Relaxed structures: MnFeCu2Te4

In MnFeCu2Te4, every Fe atom was replaced by Co, Ni or Zn. Each began in the structure of MnFeCu2Te4, and the atoms and the lattice relaxed within its symmetry.

MnFeCu2Te4 (P-42m), spin-polarized, relaxed in r2SCAN (VASP):
{"group": "P-42m", "cell": {"a": 5.844, "c": 6.024}, "sites": [["Cu", "2f", 0, 0.5, 0.5], ["Fe", "1d", 0.5, 0.5, 0], ["Mn", "1b", 0.5, 0.5, 0.5], ["Te", "4n", 0.24, 0.24, 0.7616]]}

MnFeCu2Te4 (P-42m), spin-polarized, relaxed in PBEsol (VASP):
{"group": "P-42m", "cell": {"a": 5.721, "c": 5.727}, "sites": [["Cu", "2f", 0, 0.5, 0.5], ["Fe", "1d", 0.5, 0.5, 0], ["Mn", "1b", 0.5, 0.5, 0.5], ["Te", "4n", 0.2384, 0.2384, 0.7702]]}

MnCoCu2Te4 (P-42m), spin-polarized, relaxed in PBEsol (VASP):
{"group": "P-42m", "cell": {"a": 5.726, "c": 5.579}, "sites": [["Co", "1d", 0.5, 0.5, 0], ["Cu", "2f", 0, 0.5, 0.5], ["Mn", "1b", 0.5, 0.5, 0.5], ["Te", "4n", 0.2414, 0.2414, 0.7749]]}

MnCu2NiTe4 (P-42m), spin-polarized, relaxed in PBEsol (VASP):
{"group": "P-42m", "cell": {"a": 5.712, "c": 5.636}, "sites": [["Cu", "2f", 0, 0.5, 0.5], ["Mn", "1b", 0.5, 0.5, 0.5], ["Ni", "1d", 0.5, 0.5, 0], ["Te", "4n", 0.2417, 0.2417, 0.7722]]}

MnZnCu2Te4 (P-42m), spin-polarized, not the ground state, relaxed in PBEsol (VASP):
{"group": "P-42m", "cell": {"a": 5.649, "c": 6.099}, "sites": [["Cu", "2f", 0, 0.5, 0.5], ["Mn", "1b", 0.5, 0.5, 0.5], ["Te", "4n", 0.2287, 0.2287, 0.7564], ["Zn", "1d", 0.5, 0.5, 0]]}
